Relaxed surfaces of Cu2CdGeSe2S2 (C2)

Miller indices refer to the conventional cell with roughly a = 12.2 Å, b = 5.7 Å, c = 5.7 Å, beta = 116.8°. A slab's termination, or an adsorbate's site, needn't be the most stable one. Unless it was free, the lattice is the bulk crystal's, which may come from another functional.

A (100) slab with N added as an adsorbate (2 Cd, 4 Cu, 2 Ge, 1 N, 4 S and 4 Se atoms, net moment 1 μB), relaxed in RPBE with the first 11 atoms held:
17
Lattice="5.7493 0 0 0 5.7691 0 0 0 25.4668" pbc="T T F"
Cu 0.071 0.084 7.031
Se 4.395 1.852 7.117
S 1.428 4.206 7.285
Cd 2.871 0.178 8.651
Ge 0.063 3.05 8.736
S 1.318 1.717 10.165
Se 4.431 4.379 10.253
Cu 5.712 0.366 11.49
Cu 2.838 2.892 11.477
Se 1.556 4.649 12.714
S 4.193 1.542 12.802
N 3.643 1.21 14.352
Cd 0.098 3.005 14.374
Ge 2.579 5.501 14.765
Cu 2.773 2.449 15.753
S 4.023 4.221 15.961
Se 1.015 0.991 16.147

A (100) slab with N added as an adsorbate (2 Cd, 4 Cu, 2 Ge, 1 N, 4 S and 4 Se atoms, net moment 1 μB), relaxed in RPBE with the first 11 atoms held:
17
Lattice="5.7493 0 0 0 5.7691 0 0 0 25.4668" pbc="T T F"
Cu 0.071 0.084 7.031
Se 4.395 1.852 7.117
S 1.428 4.206 7.285
Cd 2.871 0.178 8.651
Ge 0.063 3.05 8.736
S 1.318 1.717 10.165
Se 4.431 4.379 10.253
Cu 5.712 0.366 11.49
Cu 2.838 2.892 11.477
Se 1.556 4.649 12.714
S 4.193 1.542 12.802
Cd 5.582 3.214 14.217
Ge 2.822 0.333 14.276
S 4.405 5.047 15.626
Se 1.168 1.442 16.089
Cu 3.12 3.735 16.718
N 1.808 2.611 17.22

A (100) slab (2 Cd, 4 Cu, 2 Ge, 4 S and 4 Se atoms), relaxed in RPBE with the first 11 atoms held:
16
Lattice="5.7493 0 0 0 5.7691 0 0 0 25.4668" pbc="T T F"
Cu 0.071 0.084 7.031
Se 4.395 1.852 7.117
S 1.428 4.206 7.285
Cd 2.871 0.178 8.651
Ge 0.063 3.05 8.736
S 1.318 1.717 10.165
Se 4.431 4.379 10.253
Cu 5.712 0.366 11.49
Cu 2.838 2.892 11.477
Se 1.556 4.649 12.714
S 4.193 1.542 12.802
Ge 2.937 0.209 14.23
Cd 5.748 3.081 14.315
S 4.305 4.826 15.678
Se 1.523 1.409 15.85
Cu 2.949 3.177 15.937

A (100) slab (3 Cd, 6 Cu, 3 Ge, 6 S and 6 Se atoms), relaxed in r2SCAN+rVV10:
24
Lattice="5.605 0 0 0 5.6165 0 0 0 30.4478" pbc="T T F"
Cu 0.079 0.087 8.267
Se 4.269 1.82 8.299
S 1.43 4.083 8.458
Cd 2.808 0.178 9.819
Ge 0.073 2.969 9.869
S 1.289 1.668 11.271
Se 4.334 4.257 11.362
Cu 2.769 2.82 12.536
Cu 5.577 0.346 12.552
Se 1.532 4.533 13.739
S 4.094 1.492 13.816
Ge 2.871 0.211 15.224
Cd 5.57 3.019 15.224
S 4.094 4.546 16.631
Se 1.532 1.504 16.709
Cu 5.577 0.075 17.896
Cu 2.769 3.217 17.912
Se 4.334 1.781 19.086
S 1.289 4.369 19.177
Cd 2.808 0.243 20.628
Ge 0.073 3.069 20.579
S 1.43 1.955 21.989
Se 4.269 4.218 22.148
Cu 0.079 0.334 22.181

A (210) slab (6 Cd, 12 Cu, 6 Ge, 12 S and 12 Se atoms), relaxed in r2SCAN+rVV10 with the first 16 atoms held:
48
Lattice="5.6165 0 0 0.1403 15.5024 0 0 0 24.3792" pbc="T T F"
S 4.221 1.423 11.062
Ge 2.949 3.284 11.23
Cu 2.82 7.222 11.167
Se 4.527 8.949 11.171
Cd 3.019 11.113 11.157
S 4.554 13.146 11.162
Cu 3.218 14.977 11.171
Se 4.249 5.274 11.382
S 1.483 7.147 12.997
Cd 0.14 1.335 13.092
S 1.676 3.368 13.098
Cu 0.339 5.2 13.107
Cu 5.698 12.947 13.103
Se 1.789 14.673 13.107
Ge 0.211 9.009 13.166
Se 1.511 10.999 13.318
S 4.601 1.756 6.999
S 4.211 5.49 7.195
Se 4.318 9.286 7.178
Se 4.575 12.999 7.276
Cu 3.542 3.488 7.786
Cd 3.456 15.353 7.765
Ge 3.332 7.353 7.911
Cu 3.236 11.201 7.978
Cu 5.347 1.493 9.084
Cu 0.153 9.226 9.101
Se 1.658 3.122 9.241
Cd 0.166 5.239 9.218
S 1.414 11.123 9.175
S 1.59 7.431 9.258
Ge 0.214 13.047 9.269
Se 1.452 15.074 9.443
S 4.297 12.833 14.926
Se 4.443 4.863 15.014
S 4.577 9.178 15.034
Cd 3.043 7.198 15.07
Ge 3.081 14.731 15.121
Se 4.185 1.272 15.231
Cu 2.579 3.171 15.199
Cu 3.019 10.924 15.288
Cu 0.574 1.146 16.437
Ge 0.719 4.842 16.379
Cu 0.667 8.884 16.451
Cd 0.664 12.523 16.481
S 1.811 14.771 16.931
S 1.519 2.989 17.18
Se 1.544 6.856 17.231
Se 1.953 10.563 17.392

A (11-2) slab (5 Cd, 10 Cu, 5 Ge, 10 S and 10 Se atoms), relaxed in r2SCAN+rVV10 with the first 15 atoms held:
40
Lattice="6.6344 0 0 0.4189 10.3664 0 0 0 26.2235" pbc="T T F"
Cu 2.233 0.051 10.886
S 3.424 4.317 11.414
Ge 1.243 3.782 11.681
Se 2.386 8.327 12.091
Cu 6.813 7.371 12.399
Se 1.34 1.568 12.555
Cd 5.489 0.739 12.86
S 6.735 5.199 13.024
Cu 4.6 4.502 13.337
S 5.792 8.767 13.865
Ge 3.611 8.232 14.132
Se 4.335 2.411 14.542
Cu 2.127 1.455 14.85
Se 3.708 6.018 15.006
Cd 1.223 5.189 15.311
Se 4.622 10.123 7.274
Se 3.98 2.235 7.44
S 2.63 6.63 7.839
Cu 2.816 8.807 8.001
Cd 1.698 2.312 8.577
Cu 0.811 6.226 8.947
S 1.41 10.268 8.973
Ge 5.879 9.751 9.314
Se 6.665 3.979 9.601
Cu 4.338 2.883 9.797
Se 5.912 7.527 10.139
Cd 3.356 6.643 10.207
S 4.353 0.773 10.678
S 2.441 9.642 15.47
Cu 6.889 8.991 15.871
S 1.071 2.822 16.281
Ge 5.495 2.305 16.64
Se 6.761 6.856 17.056
Cu 4.493 5.865 17.41
Cd 3.933 9.225 17.436
Se 5.74 0.153 17.614
Cu 2.504 3.702 17.701
S 4.634 3.702 18.137
Ge 1.813 5.866 18.533
S 3.5 7.291 18.91

A (22-1) slab (5 Cd, 10 Cu, 5 Ge, 10 S and 10 Se atoms), relaxed in r2SCAN+rVV10 with the first 14 atoms held:
40
Lattice="6.6344 0 0 0.3692 10.4185 0 0 0 26.0848" pbc="T T F"
Se 1.709 7.429 11.124
Cu 0.284 3.035 11.31
S 2.419 3.75 11.58
Ge 1.612 9.614 12.067
S 3.793 10.182 12.255
Cu 2.496 5.73 12.67
Se 4.704 6.624 13.126
Cd 3.541 2.129 13.193
Se 6.026 2.932 13.562
Cu 4.969 8.956 13.748
S 0.47 9.671 14.018
Ge 5.929 5.117 14.505
S 1.475 5.685 14.694
Cu 0.178 1.233 15.108
S 1.44 8.766 7.233
Ge 6.359 7.386 7.667
Se 2.615 5.175 7.955
Cu 0.376 5.213 8.449
Se 3.784 1.59 8.53
Cd 1.591 0.249 8.712
Cu 2.569 7.465 8.761
S 4.751 8.324 9.063
Ge 3.502 3.712 9.576
S 5.689 4.295 9.933
Cu 4.735 10.318 10.158
Se 6.635 0.704 10.704
Cd 5.787 6.75 10.783
Se 2.419 2.143 15.626
Cd 1.456 8.048 15.794
Se 4.026 8.86 15.975
Cu 2.433 4.466 16.377
S 4.726 5.161 16.416
Cu 5.379 7.25 17.012
Ge 3.528 0.57 17.095
S 5.745 1.243 17.116
Cd 6.416 3.628 17.582
Cu 0.747 0.479 18.238
Se 0.664 7.423 18.247
Se 1.612 5.167 18.519
S 2.695 0.491 19.086

A (31-1) slab (4 Cd, 8 Cu, 4 Ge, 8 S and 8 Se atoms), relaxed in r2SCAN+rVV10 with the first 16 atoms held:
32
Lattice="6.6936 0 0 -0.0685 7.9345 0 0 0 24.8539" pbc="T T F"
S 3.524 2.027 10.363
Se 0.429 4.187 10.365
S 0.335 7.819 10.408
Se 3.63 5.997 10.677
Cu 2.53 0.141 11.135
Cd 5.925 1.997 11.216
Cu 2.641 3.878 11.317
Ge 5.935 6.04 11.276
Se 2.844 0.232 13.538
S 5.871 6.007 13.537
S 2.751 3.864 13.582
Se 6.045 2.043 13.85
Cu 4.876 4.121 14.309
Ge 1.657 2.085 14.45
Cd 1.578 5.976 14.39
Cu 4.988 7.857 14.49
Se 4.744 0.234 7.156
S 0.987 6.001 7.248
Se 1.296 2.028 7.348
S 4.647 3.867 7.304
Cu 0.148 4.073 7.927
Cd 3.377 5.994 7.934
Ge 3.568 2.079 8.068
Cu 0.224 7.895 8.084
S 1.641 2.059 16.732
Se 5.17 4.319 16.735
S 5.134 7.758 16.765
Cd 4.159 2.012 16.93
Cu 0.673 0.079 16.986
Cu 0.772 4.06 17.009
Se 1.877 6.078 17.087
Ge 4.141 6.107 18.158

A (111) slab (4 Cd, 8 Cu, 4 Ge, 8 S and 8 Se atoms), relaxed in r2SCAN+rVV10 with the first 16 atoms held:
32
Lattice="6.6344 0 0 -0.0497 7.9347 0 0 0 24.9864" pbc="T T F"
Cu 4.138 4.021 10.392
Cd 0.776 1.909 10.477
Ge 0.706 5.951 10.538
Cu 3.983 7.756 10.582
S 5.159 5.905 11.134
S 1.848 7.728 11.346
Se 4.925 1.938 11.359
Se 1.931 4.096 11.393
Cu 1.82 0.031 13.593
Ge 5.022 1.961 13.739
Cd 5.043 5.853 13.678
Cu 1.665 3.766 13.784
S 2.841 1.915 14.336
S 6.165 3.738 14.548
Se 6.247 0.106 14.595
Se 2.557 5.883 14.561
Ge 3.152 2.051 6.799
Cu 6.565 0.191 7.888
S 1.073 2.023 7.909
Cu 6.407 3.76 7.906
Cd 3.265 5.897 7.952
S 4.243 3.69 8.138
Se 0.665 5.936 8.12
Se 4.271 0.277 8.178
Cu 6.07 3.967 16.875
Cd 2.589 1.894 16.983
Ge 2.628 5.916 16.968
Cu 5.94 7.743 17.031
S 0.459 5.87 17.572
S 3.741 7.695 17.704
Se 0.127 1.907 17.796
Se 3.827 4.072 17.844
